Relaxed structures: I4/mcm Nb5Si3(100) on Fm-3m TiC(100)

2 cells of Nb5Si3(100) on 10 of TiC(100), with [001] along [01-2]; the film is strained by −3.6% and −4.3% in the plane and +2.4% along its normal. The learned potential PET-MAD placed the film on the substrate, for up to three pairs of terminations. DFT then relaxed up to 6 Å on each side of the interface, with the rest of the substrate held and the rest of the film rigid, and the same atoms of each slab alone.

The interface (60 C, 60 Nb, 36 Si and 60 Ti atoms), relaxed in r2SCAN+rVV10:
216
Lattice="3.0589 9.1767 0 -9.1767 3.0589 0 0 0 40.32" pbc="T T F"
C -0.001 0 6.628
C -6.119 3.059 6.628
C -3.06 3.059 6.628
C -0.001 3.059 6.628
C -6.119 6.118 6.628
C -3.06 6.118 6.628
C -0.001 6.118 6.628
C -6.119 9.177 6.628
C -3.06 9.177 6.628
C -0.001 9.177 6.628
Ti -4.59 1.53 6.728
Ti -1.531 1.53 6.728
Ti -7.649 4.589 6.728
Ti -4.59 4.589 6.728
Ti -1.531 4.589 6.728
Ti 1.528 4.589 6.728
Ti -4.59 7.648 6.728
Ti -1.531 7.648 6.728
Ti 1.528 7.648 6.728
Ti -4.59 10.707 6.728
Ti -0.001 0.002 8.817
C -1.531 1.529 8.801
Ti -6.119 3.061 8.817
Ti -3.06 3.061 8.817
Ti -0.001 3.061 8.817
C -7.649 4.588 8.801
C -4.59 4.588 8.801
C -1.531 4.588 8.801
C 1.528 4.588 8.801
Ti -6.119 6.12 8.817
Ti -3.06 6.12 8.817
Ti -0.001 6.12 8.817
C -4.59 7.647 8.801
C -1.531 7.647 8.801
C 1.528 7.647 8.801
Ti -6.119 9.178 8.817
Ti -3.06 9.178 8.817
Ti -0.001 9.178 8.817
C -4.59 10.706 8.801
C -1.531 10.706 8.801
C 0 -0.001 10.954
Ti -4.589 1.532 10.962
Ti -1.531 1.532 10.962
C -6.118 3.058 10.954
C -3.059 3.058 10.954
C 0 3.058 10.954
Ti -7.648 4.591 10.962
Ti -4.589 4.591 10.962
Ti -1.531 4.591 10.962
Ti 1.528 4.591 10.962
C -6.118 6.117 10.954
C -3.059 6.117 10.954
C 0 6.117 10.954
Ti -4.589 7.649 10.962
Ti -1.531 7.649 10.962
Ti 1.528 7.649 10.962
C -6.118 9.176 10.954
C -3.059 9.176 10.954
C 0 9.176 10.954
Ti -4.589 10.708 10.962
Ti 0.005 0.013 13.13
C -1.533 1.535 13.143
Ti -0.008 3.047 13.13
Ti -6.134 3.059 13.108
Ti -3.045 3.061 13.108
C -7.646 4.585 13.143
C -1.54 4.579 13.129
Ti -6.132 6.11 13.101
Ti -3.057 6.112 13.094
Ti -0.004 6.114 13.093
C -7.647 7.638 13.108
C -1.538 7.646 13.129
C -4.582 7.651 13.129
C 1.526 7.659 13.108
Ti -6.116 9.182 13.093
Ti -3.063 9.185 13.094
Ti 0.012 9.187 13.102
C -4.581 10.718 13.129
C -4.589 1.537 13.151
C -4.59 4.583 13.151
Ti -4.58 1.534 15.203
Ti -4.599 4.587 15.202
Ti 1.52 4.565 15.207
C -0.01 6.114 15.222
Ti -4.579 7.646 15.198
Ti -1.542 7.65 15.198
Ti 1.536 7.672 15.208
C -6.111 9.182 15.222
C 0.001 0.014 15.33
Ti -1.531 1.539 15.325
C -0.004 3.047 15.33
Ti -7.649 4.581 15.324
Ti -1.532 4.591 15.271
C -6.083 6.12 15.306
C -3.071 6.119 15.307
C -3.049 9.178 15.307
C -0.038 9.176 15.306
Ti -4.589 10.706 15.271
C -6.095 3.051 15.371
C -3.085 3.069 15.371
Ti 0.09 6.129 17.233
Ti -6.21 9.167 17.232
C 1.495 7.634 17.326
C -7.615 7.662 17.324
Ti -3.05 6.146 17.37
Ti -6.101 6.261 17.374
Ti -0.021 9.035 17.375
Ti -3.073 9.152 17.371
C -1.575 1.532 17.515
Ti -6.166 2.976 17.468
Ti -3.015 3.145 17.468
Ti 0.039 3.072 17.476
C -7.606 4.589 17.515
C -1.509 4.638 17.499
Ti 3.016 9.167 17.476
C -4.613 10.659 17.499
C -1.572 7.578 17.749
C -4.549 7.718 17.746
C -4.465 1.558 18.173
C -4.717 4.563 18.173
Nb -2.388 1.258 19.525
Nb -6.799 4.864 19.524
Nb -1.086 5.471 19.497
Nb -5.041 9.832 19.497
Si 1.524 6.121 19.863
Nb -3.063 7.651 19.887
Nb -4.592 3.062 20.052
Si 0.792 3.787 20.101
Nb -3.97 5.425 20.094
Si 2.257 8.455 20.101
Nb -2.158 9.877 20.094
Si -0.005 1.533 20.275
Nb -6.02 7.391 20.965
Nb -0.108 7.911 20.966
Nb -7.561 2.776 21.117
Nb -1.626 3.348 21.117
Si -3.506 1.421 21.93
Si -5.681 4.704 21.929
Si -2.029 6.067 21.869
Si -4.099 9.234 21.869
Nb 0.424 5.236 22.35
Nb -6.553 10.064 22.35
Nb -1.113 0.597 22.453
Nb -8.074 5.527 22.452
Nb -5.696 2.14 23.112
Nb -3.491 3.985 23.112
Nb -4.194 6.767 23.104
Nb -1.934 8.535 23.105
Si -6.562 7.548 23.615
Si 0.434 7.752 23.615
Si -8.07 2.948 23.664
Si -1.117 3.176 23.664
Nb -1.422 5.827 24.531
Nb -4.707 9.474 24.531
Nb -2.959 1.238 24.559
Nb -6.228 4.887 24.558
Nb -0.006 1.532 25.344
Si -4.594 3.064 25.344
Nb 0.76 3.825 25.344
Si -3.829 5.358 25.344
Nb 1.524 6.12 25.344
Si -3.064 7.652 25.344
Nb 2.29 8.414 25.344
Si -2.299 9.947 25.344
Nb -6.999 2.589 26.135
Nb -2.19 3.537 26.134
Nb -5.469 7.177 26.135
Nb -0.66 8.125 26.134
Si -1.892 0.884 27.051
Si -7.293 5.237 27.05
Si -0.363 5.473 27.051
Si -5.764 9.825 27.05
Nb -4.266 1.679 27.581
Nb -4.918 4.445 27.581
Nb -2.737 6.267 27.581
Nb -3.389 9.033 27.581
Nb -0.331 2.914 28.243
Nb -8.855 3.205 28.243
Nb 1.198 7.503 28.243
Nb -7.326 7.794 28.243
Si -6.485 2.418 28.746
Si -2.701 3.705 28.746
Si -4.956 7.006 28.746
Si -1.171 8.293 28.746
Nb -2.416 1.062 29.659
Nb -6.77 5.062 29.66
Nb -0.886 5.651 29.659
Nb -5.24 9.65 29.66
Nb -4.594 3.063 30.417
Nb -3.828 5.357 30.416
Nb -3.064 7.651 30.417
Nb -2.299 9.945 30.416
Si -0.004 1.532 30.518
Si 0.76 3.826 30.518
Si 1.525 6.12 30.518
Si 2.29 8.414 30.518
Nb -7.51 2.76 31.213
Nb -1.674 3.362 31.214
Nb -5.98 7.349 31.213
Nb -0.145 7.95 31.214
Si -3.55 1.441 32.168
Si -5.631 4.687 32.176
Si -2.02 6.029 32.168
Si -4.102 9.275 32.176
Nb -1.19 0.65 32.747
Nb 0.34 5.238 32.747
Nb -7.998 5.468 32.746
Nb -6.468 10.056 32.746
Nb -5.821 2.207 33.221
Nb -3.357 3.93 33.222
Nb -4.291 6.795 33.221
Nb -1.827 8.519 33.222
Si -8.178 2.981 33.819
Si -1.006 3.139 33.82
Si -6.648 7.569 33.819
Si 0.523 7.727 33.82

The strained slab of I4/mcm Nb5Si3(100) alone (60 Nb and 36 Si atoms), relaxed in r2SCAN+rVV10:
96
Lattice="3.0589 9.1767 0 -9.1767 3.0589 0 0 0 28" pbc="T T F"
Nb -2.519 1.094 6.839
Nb -6.682 5.029 6.839
Nb -0.99 5.683 6.839
Nb -5.152 9.618 6.839
Si -0.012 1.533 7.321
Si 0.753 3.827 7.317
Si 1.517 6.121 7.321
Si 2.283 8.415 7.317
Nb -4.603 3.062 7.621
Nb -3.834 5.354 7.621
Nb -3.073 7.65 7.621
Nb -2.305 9.943 7.621
Nb -7.563 2.776 8.293
Nb -1.637 3.35 8.293
Nb -6.033 7.364 8.293
Nb -0.108 7.939 8.293
Si -3.468 1.411 9.246
Si -5.732 4.715 9.246
Si -1.939 5.999 9.246
Si -4.203 9.303 9.246
Nb -1.079 0.615 9.659
Nb 0.45 5.203 9.659
Nb -8.121 5.512 9.659
Nb -6.591 10.101 9.659
Nb -5.685 2.151 10.414
Nb -3.515 3.977 10.415
Nb -4.156 6.739 10.414
Nb -1.985 8.565 10.415
Si -8.074 2.948 10.91
Si -1.125 3.18 10.91
Si -6.545 7.536 10.91
Si 0.404 7.768 10.91
Nb -2.958 1.242 11.837
Nb -6.242 4.886 11.837
Nb -1.428 5.83 11.837
Nb -4.713 9.474 11.837
Nb -0.012 1.533 12.637
Si -4.6 3.065 12.636
Nb 0.754 3.827 12.636
Si -3.836 5.359 12.636
Nb 1.517 6.121 12.637
Si -3.071 7.653 12.636
Nb 2.283 8.415 12.636
Si -2.306 9.948 12.636
Nb -7.005 2.59 13.427
Nb -2.196 3.538 13.426
Nb -5.476 7.178 13.427
Nb -0.667 8.126 13.426
Si -1.899 0.885 14.343
Si -7.3 5.238 14.342
Si -0.369 5.474 14.343
Si -5.77 9.826 14.342
Nb -4.273 1.68 14.874
Nb -4.925 4.446 14.874
Nb -2.743 6.268 14.874
Nb -3.395 9.034 14.874
Nb -0.338 2.916 15.535
Nb -8.862 3.206 15.535
Nb 1.192 7.504 15.535
Nb -7.332 7.795 15.535
Si -6.492 2.419 16.038
Si -2.707 3.706 16.038
Si -4.962 7.008 16.038
Si -1.178 8.294 16.038
Nb -2.422 1.063 16.951
Nb -6.776 5.063 16.953
Nb -0.893 5.652 16.951
Nb -5.247 9.651 16.953
Nb -4.6 3.064 17.709
Nb -3.834 5.358 17.708
Nb -3.071 7.652 17.709
Nb -2.305 9.946 17.708
Si -0.011 1.533 17.81
Si 0.754 3.827 17.81
Si 1.519 6.121 17.81
Si 2.283 8.415 17.81
Nb -7.516 2.761 18.506
Nb -1.681 3.363 18.506
Nb -5.987 7.35 18.506
Nb -0.151 7.952 18.506
Si -3.556 1.442 19.46
Si -5.638 4.688 19.468
Si -2.027 6.03 19.46
Si -4.108 9.276 19.468
Nb -1.196 0.651 20.039
Nb 0.333 5.239 20.039
Nb -8.004 5.469 20.038
Nb -6.475 10.058 20.038
Nb -5.827 2.208 20.514
Nb -3.363 3.932 20.514
Nb -4.298 6.796 20.514
Nb -1.834 8.52 20.514
Si -8.184 2.982 21.112
Si -1.013 3.14 21.113
Si -6.655 7.57 21.112
Si 0.517 7.728 21.113

The interface (60 C, 60 Nb, 36 Si and 60 Ti atoms), relaxed in r2SCAN+rVV10:
216
Lattice="3.0589 9.1767 0 -9.1767 3.0589 0 0 0 40.32" pbc="T T F"
C -0.001 0 6.798
C -6.119 3.059 6.798
C -3.06 3.059 6.798
C -0.001 3.059 6.798
C -6.119 6.118 6.798
C -3.06 6.118 6.798
C -0.001 6.118 6.798
C -6.119 9.177 6.798
C -3.06 9.177 6.798
C -0.001 9.177 6.798
Ti -4.59 1.53 6.898
Ti -1.531 1.53 6.898
Ti -7.649 4.589 6.898
Ti -4.59 4.589 6.898
Ti -1.531 4.589 6.898
Ti 1.528 4.589 6.898
Ti -4.59 7.648 6.898
Ti -1.531 7.648 6.898
Ti 1.528 7.648 6.898
Ti -4.59 10.707 6.898
Ti -0.001 0.002 8.987
C -1.531 1.529 8.971
Ti -6.119 3.061 8.987
Ti -3.06 3.061 8.987
Ti -0.001 3.061 8.987
C -7.649 4.588 8.971
C -4.59 4.588 8.971
C -1.531 4.588 8.971
C 1.528 4.588 8.971
Ti -6.119 6.12 8.987
Ti -3.06 6.12 8.987
Ti -0.001 6.12 8.987
C -4.59 7.647 8.971
C -1.531 7.647 8.971
C 1.528 7.647 8.971
Ti -6.119 9.178 8.987
Ti -3.06 9.178 8.987
Ti -0.001 9.178 8.987
C -4.59 10.706 8.971
C -1.531 10.706 8.971
C 0 -0.001 11.124
Ti -4.589 1.532 11.132
Ti -1.531 1.532 11.132
C -6.118 3.058 11.124
C -3.059 3.058 11.124
C 0 3.058 11.124
Ti -7.648 4.591 11.132
Ti -4.589 4.591 11.132
Ti -1.531 4.591 11.132
Ti 1.528 4.591 11.132
C -6.118 6.117 11.124
C -3.059 6.117 11.124
C 0 6.117 11.124
Ti -4.589 7.649 11.132
Ti -1.531 7.649 11.132
Ti 1.528 7.649 11.132
C -6.118 9.176 11.124
C -3.059 9.176 11.124
C 0 9.176 11.124
Ti -4.589 10.708 11.132
C -1.536 1.52 13.295
Ti -6.12 3.055 13.26
Ti -3.059 3.06 13.267
Ti 0.002 3.065 13.26
C -7.648 4.59 13.297
C -4.582 4.6 13.295
C -1.516 4.591 13.28
Ti -6.106 6.126 13.271
Ti -3.06 6.115 13.269
Ti 0.012 6.111 13.276
C -7.638 7.65 13.315
C -1.53 7.648 13.32
C 1.527 7.644 13.323
C -4.587 7.653 13.323
Ti -6.118 9.178 13.28
Ti -3.071 9.185 13.276
Ti 0 9.181 13.269
Ti 3.046 9.17 13.271
C -4.598 10.706 13.315
C -1.544 10.706 13.28
Ti -1.543 1.514 15.391
C 0.024 3.039 15.409
C -6.141 3.081 15.41
C -3.059 3.06 15.397
Ti -7.647 4.59 15.353
Ti -4.575 4.606 15.39
Ti -1.498 4.586 15.396
Ti -7.612 7.626 15.423
Ti -1.53 7.648 15.355
Ti 1.492 7.645 15.439
Ti -4.551 7.652 15.439
Ti -4.623 10.73 15.422
Ti -1.561 10.711 15.396
C -0.019 0.008 15.499
C -6.098 6.112 15.499
C -3.03 6.136 15.471
C 0.013 6.128 15.538
C -6.118 9.178 15.49
C -3.072 9.169 15.539
C -0.029 9.16 15.471
Ti -0.02 2.988 17.42
Ti -6.096 3.132 17.42
Ti -3.058 3.061 17.431
C -4.657 1.613 17.499
C -1.46 4.507 17.498
Ti -2.97 5.983 17.526
Ti -6.118 9.178 17.509
Ti -0.089 9.313 17.526
Ti -0.048 0.078 17.582
Ti -6.068 6.042 17.584
C -1.636 1.517 17.734
C -4.48 4.603 17.735
Ti 0.087 5.932 17.673
Ti -3.145 9.365 17.673
C -7.574 7.544 17.853
C -4.559 7.638 17.946
C 1.502 7.659 17.945
C -4.66 10.814 17.854
C -7.647 4.59 17.994
C -1.529 7.651 18.503
Si -4.757 2.093 19.333
Si -1.356 4.03 19.331
Si -3.385 7.44 19.474
Si 0.332 7.856 19.474
Nb -7.213 3.194 19.861
Nb -8.076 5.994 19.861
Nb -5.906 7.785 19.892
Nb -6.323 10.577 19.891
Nb -2.312 1.649 20.019
Nb -3.795 4.469 20.031
Nb -1.334 6.246 20.514
Nb -1.719 9.053 20.515
Si -0.247 0.834 21.089
Si -5.865 5.293 21.087
Si 1.103 5.532 21.054
Si -4.155 9.771 21.054
Nb -5.45 2.587 21.941
Nb -0.662 3.538 21.941
Nb -3.971 7.172 21.957
Nb 0.918 8.13 21.957
Si -3.056 3.063 22.602
Si -2.337 5.344 22.708
Si -1.526 7.651 22.727
Nb -6.114 9.18 22.74
Si -0.716 9.957 22.709
Nb -7.644 4.592 22.806
Nb -6.927 6.911 22.776
Nb -5.303 11.45 22.776
Nb -1.432 1.257 23.562
Nb -4.68 4.868 23.562
Nb 0.077 5.846 23.562
Nb -3.129 9.456 23.562
Si -6.508 2.939 24.463
Si 0.396 3.185 24.462
Si -4.997 7.527 24.453
Si 1.944 7.774 24.452
Nb -4.146 2.152 24.979
Nb -1.965 3.974 24.979
Nb -2.617 6.741 24.979
Nb -0.435 8.563 24.979
Nb -8.736 3.681 25.64
Nb -6.554 5.501 25.641
Nb -7.206 8.269 25.64
Nb -5.024 10.089 25.641
Si -1.933 1.416 26.173
Si -4.18 4.71 26.173
Si -0.403 6.005 26.173
Si -2.65 9.299 26.173
Nb -6.005 2.772 27.09
Nb -0.109 3.356 27.087
Nb -4.475 7.36 27.09
Nb 1.42 7.944 27.087
Nb -3.057 3.063 27.88
Si -7.645 4.595 27.879
Nb -2.291 5.357 27.879
Si -6.88 6.889 27.879
Nb -1.528 7.651 27.88
Si -6.116 9.183 27.879
Nb -0.762 9.945 27.879
Si -5.351 11.478 27.879
Nb -0.873 1.061 28.671
Nb -5.241 5.068 28.669
Nb 0.656 5.649 28.671
Nb -3.712 9.656 28.669
Si -4.936 2.414 29.583
Si -1.177 3.709 29.582
Si -3.406 7.002 29.583
Si 0.353 8.297 29.582
Nb -7.313 3.211 30.08
Nb -7.973 5.979 30.082
Nb -5.783 7.799 30.08
Nb -6.443 10.567 30.082
Nb -2.752 1.686 30.817
Nb -3.36 4.438 30.816
Nb -1.222 6.275 30.817
Nb -1.831 9.026 30.816
Si -0.349 0.886 31.253
Si -5.76 5.24 31.255
Si 1.18 5.474 31.253
Si -4.23 9.828 31.255
Nb -5.45 2.588 32.196
Nb -0.662 3.539 32.194
Nb -3.92 7.176 32.196
Nb 0.868 8.127 32.194
Nb -7.647 4.602 32.948
Nb -6.117 9.19 32.948
Nb -6.871 6.894 32.95
Nb -5.342 11.482 32.95
Si -3.054 3.062 33.17
Si -2.295 5.356 33.168
Si -1.525 7.651 33.17
Si -0.766 9.944 33.168
Nb -1.29 1.192 33.632
Nb -4.827 4.923 33.635
Nb 0.24 5.781 33.632
Nb -3.298 9.511 33.635

The strained slab of I4/mcm Nb5Si3(100) alone (60 Nb and 36 Si atoms), relaxed in r2SCAN+rVV10:
96
Lattice="3.0589 9.1767 0 -9.1767 3.0589 0 0 0 28" pbc="T T F"
Si -4.827 2.38 6.807
Si -1.274 3.744 6.812
Si -3.298 6.968 6.807
Si 0.256 8.333 6.812
Nb -7.185 3.167 7.486
Nb -8.091 6.018 7.486
Nb -5.656 7.755 7.486
Nb -6.562 10.607 7.486
Nb -2.64 1.651 7.882
Nb -3.466 4.475 7.884
Nb -1.111 6.239 7.882
Nb -1.936 9.063 7.884
Si -0.278 0.865 8.541
Si -5.825 5.263 8.547
Si 1.252 5.453 8.541
Si -4.296 9.851 8.547
Nb -5.497 2.604 9.45
Nb -3.968 7.192 9.45
Nb -0.605 3.522 9.45
Nb 0.925 8.11 9.45
Si -3.051 3.063 10.143
Si -2.287 5.357 10.143
Si -1.522 7.652 10.143
Si -0.757 9.946 10.143
Nb -7.641 4.592 10.294
Nb -6.876 6.888 10.294
Nb -6.111 9.18 10.294
Nb -5.346 11.476 10.294
Nb -1.432 1.249 11.036
Nb -4.671 4.877 11.037
Nb 0.098 5.837 11.036
Nb -3.141 9.466 11.037
Si -6.507 2.939 11.955
Si 0.404 3.186 11.954
Si -4.978 7.528 11.955
Si 1.933 7.774 11.954
Nb -4.142 2.153 12.46
Nb -1.96 3.975 12.46
Nb -2.612 6.741 12.46
Nb -0.431 8.563 12.46
Nb -8.731 3.682 13.121
Nb -6.549 5.502 13.122
Nb -7.202 8.27 13.121
Nb -5.02 10.09 13.122
Si -1.928 1.417 13.653
Si -4.176 4.711 13.654
Si -0.399 6.005 13.653
Si -2.646 9.299 13.654
Nb -6.001 2.773 14.57
Nb -0.105 3.356 14.568
Nb -4.471 7.361 14.57
Nb 1.425 7.945 14.568
Nb -3.053 3.063 15.361
Si -7.641 4.595 15.36
Nb -2.287 5.357 15.36
Si -6.876 6.89 15.36
Nb -1.523 7.652 15.361
Si -6.112 9.184 15.36
Nb -0.757 9.946 15.36
Si -5.347 11.478 15.36
Nb -5.237 5.068 16.15
Nb -3.707 9.657 16.15
Nb -0.869 1.062 16.151
Nb 0.66 5.65 16.151
Si -4.931 2.414 17.064
Si -1.173 3.71 17.062
Si -3.402 7.003 17.064
Si 0.357 8.298 17.062
Nb -7.308 3.211 17.561
Nb -7.968 5.979 17.563
Nb -5.779 7.8 17.561
Nb -6.439 10.568 17.563
Nb -2.748 1.687 18.298
Nb -3.356 4.439 18.297
Nb -1.218 6.275 18.298
Nb -1.826 9.027 18.297
Si -0.345 0.887 18.734
Si -5.755 5.24 18.735
Si 1.184 5.475 18.734
Si -4.226 9.829 18.735
Nb -5.446 2.588 19.676
Nb -0.657 3.54 19.675
Nb -3.916 7.177 19.676
Nb 0.872 8.128 19.675
Nb -7.643 4.603 20.429
Nb -6.867 6.894 20.431
Nb -6.113 9.191 20.429
Nb -5.337 11.483 20.431
Si -2.291 5.357 20.649
Si -0.761 9.945 20.649
Si -3.05 3.063 20.65
Si -1.52 7.652 20.65
Nb -1.286 1.193 21.113
Nb -4.823 4.923 21.116
Nb 0.244 5.782 21.113
Nb -3.293 9.512 21.116

The interface (60 C, 60 Nb, 36 Si and 60 Ti atoms), relaxed in r2SCAN+rVV10:
216
Lattice="3.0589 9.1767 0 -9.1767 3.0589 0 0 0 40.32" pbc="T T F"
C -0.001 0 6.568
C -6.119 3.059 6.568
C -3.06 3.059 6.568
C -0.001 3.059 6.568
C -6.119 6.118 6.568
C -3.06 6.118 6.568
C -0.001 6.118 6.568
C -6.119 9.177 6.568
C -3.06 9.177 6.568
C -0.001 9.177 6.568
Ti -4.59 1.53 6.668
Ti -1.531 1.53 6.668
Ti -7.649 4.589 6.668
Ti -4.59 4.589 6.668
Ti -1.531 4.589 6.668
Ti 1.528 4.589 6.668
Ti -4.59 7.648 6.668
Ti -1.531 7.648 6.668
Ti 1.528 7.648 6.668
Ti -4.59 10.707 6.668
C -1.531 1.529 8.741
C -7.649 4.588 8.741
C -4.59 4.588 8.741
C -1.531 4.588 8.741
C 1.528 4.588 8.741
C -4.59 7.647 8.741
C -1.531 7.647 8.741
C 1.528 7.647 8.741
C -4.59 10.706 8.741
C -1.531 10.706 8.741
Ti -0.001 0.002 8.758
Ti -6.119 3.061 8.758
Ti -3.06 3.061 8.758
Ti -0.001 3.061 8.758
Ti -6.119 6.12 8.758
Ti -3.06 6.12 8.758
Ti -0.001 6.12 8.758
Ti -6.119 9.178 8.758
Ti -3.06 9.178 8.758
Ti -0.001 9.178 8.758
C 0 -0.001 10.894
Ti -4.589 1.532 10.902
Ti -1.531 1.532 10.902
C -6.118 3.058 10.894
C -3.059 3.058 10.894
C 0 3.058 10.894
Ti -7.648 4.591 10.902
Ti -4.589 4.591 10.902
Ti -1.531 4.591 10.902
Ti 1.528 4.591 10.902
C -6.118 6.117 10.894
C -3.059 6.117 10.894
C 0 6.117 10.894
Ti -4.589 7.649 10.902
Ti -1.531 7.649 10.902
Ti 1.528 7.649 10.902
C -6.118 9.176 10.894
C -3.059 9.176 10.894
C 0 9.176 10.894
Ti -4.589 10.708 10.902
Ti -6.107 3.052 13.039
Ti -0.01 3.062 13.039
Ti -6.11 6.117 13.035
Ti -6.117 9.176 13.026
Ti 3.053 9.175 13.035
C -1.541 1.532 13.076
Ti -3.058 3.057 13.062
C -7.647 4.587 13.056
C -4.575 4.584 13.076
C -1.531 4.591 13.083
C 1.527 4.587 13.067
Ti -3.05 6.116 13.059
Ti -0.008 6.121 13.06
C -4.579 7.645 13.059
C -1.529 7.646 13.095
C 1.522 7.647 13.06
Ti -3.051 9.172 13.06
Ti -0.008 9.176 13.059
C -4.584 10.705 13.067
C -1.526 10.701 13.083
Ti -7.645 4.585 15.142
C -6.116 9.173 15.145
C -0.005 0.013 15.18
Ti -1.551 1.526 15.184
C -6.104 3.055 15.196
C -0.009 3.056 15.196
Ti -4.562 4.585 15.183
Ti -1.535 4.592 15.241
Ti 1.51 4.575 15.158
C -6.109 6.098 15.18
Ti -4.562 7.642 15.189
Ti -1.528 7.644 15.247
Ti 1.506 7.646 15.189
Ti -4.566 10.713 15.161
Ti -1.52 10.696 15.241
C -3.056 3.056 15.302
C -3.047 6.116 15.285
C 0.004 6.106 15.298
C -3.06 9.182 15.298
C -0.009 9.172 15.286
Ti -6.117 9.172 17.104
Ti -0.048 3.046 17.222
Ti -9.167 3.084 17.19
Ti -6.06 3.063 17.22
Ti -6.121 6.081 17.189
Ti -3.054 3.053 17.439
Ti 0.047 6.113 17.441
Ti -3.057 6.151 17.393
C 1.607 7.622 17.378
C -4.66 7.663 17.376
Ti 0.002 9.135 17.392
Ti -3.102 9.175 17.445
C -7.643 4.582 17.54
C -1.519 4.581 17.521
C -1.526 7.642 17.494
C -1.531 10.703 17.517
C -1.539 1.499 17.576
C -4.571 4.608 17.577
C -7.57 7.572 17.569
C -4.66 10.771 17.562
Si -4.93 2.027 19.417
Nb -7.342 3.164 19.445
Si -1.168 4.069 19.418
Nb -7.933 5.985 19.448
Nb -5.65 7.77 19.404
Nb -6.544 10.556 19.41
Nb -1.202 1.29 19.702
Nb -4.898 4.806 19.708
Si -3.278 7.114 19.918
Si 0.258 8.148 19.913
Nb 0.678 5.633 20.779
Nb -3.698 9.627 20.786
Nb -3.045 3.044 21.173
Si -7.63 4.572 21.53
Nb -2.238 5.317 21.49
Si -6.818 6.82 21.543
Nb -0.784 9.944 21.483
Si -5.376 11.498 21.547
Si -6.098 9.158 21.581
Nb -1.509 7.631 21.711
Nb -5.961 2.778 22.281
Nb -0.119 3.308 22.28
Nb -4.468 7.257 22.358
Nb 1.449 8.002 22.354
Si -1.952 1.45 23.101
Si -4.126 4.634 23.107
Si -0.382 5.928 23.26
Si -2.635 9.333 23.26
Nb -8.761 3.676 23.765
Nb -6.496 5.465 23.763
Nb -7.201 8.246 23.757
Nb -4.995 10.07 23.759
Nb -4.144 2.163 24.428
Nb -1.933 3.921 24.429
Nb -2.594 6.701 24.438
Nb -0.422 8.56 24.438
Si -6.503 2.924 24.96
Si 0.426 3.159 24.961
Si -4.974 7.512 24.96
Si 1.956 7.747 24.961
Nb -1.399 1.22 25.877
Nb -4.68 4.863 25.875
Nb 0.131 5.809 25.877
Nb -3.15 9.451 25.875
Si -3.039 3.043 26.667
Nb -7.628 4.57 26.667
Si -2.274 5.338 26.667
Nb -6.862 6.864 26.667
Si -1.51 7.631 26.667
Nb -6.098 9.158 26.667
Si -0.745 9.926 26.667
Nb -5.332 11.452 26.667
Nb -5.444 2.568 27.458
Nb -0.635 3.516 27.457
Nb -3.915 7.157 27.458
Nb 0.894 8.104 27.457
Si -0.338 0.864 28.374
Si -5.739 5.216 28.373
Si 1.192 5.452 28.374
Si -4.209 9.804 28.373
Nb -2.712 1.662 28.896
Nb -3.363 4.426 28.897
Nb -1.182 6.25 28.896
Nb -1.834 9.015 28.897
Nb -7.295 3.186 29.561
Nb -7.956 5.954 29.559
Nb -5.766 7.774 29.561
Nb -6.426 10.543 29.559
Si -4.93 2.399 30.106
Si -1.144 3.687 30.104
Si -3.401 6.987 30.106
Si 0.385 8.275 30.104
Nb -0.833 1.035 30.95
Nb 0.696 5.623 30.95
Nb -5.243 5.053 30.95
Nb -3.713 9.641 30.95
Nb -3.037 3.042 31.797
Si -7.625 4.573 31.762
Nb -2.272 5.335 31.796
Si -6.862 6.867 31.76
Nb -1.508 7.631 31.797
Si -6.096 9.161 31.762
Nb -0.743 9.924 31.796
Si -5.333 11.456 31.76
Nb -5.974 2.746 32.657
Nb -0.102 3.338 32.654
Nb -4.444 7.334 32.657
Nb 1.427 7.927 32.654
Si -1.853 1.373 33.449
Si -4.227 4.711 33.447
Si -0.323 5.961 33.449
Si -2.698 9.299 33.447
Nb -8.681 3.647 33.889
Nb -6.573 5.496 33.889
Nb -7.152 8.236 33.889
Nb -5.044 10.085 33.889
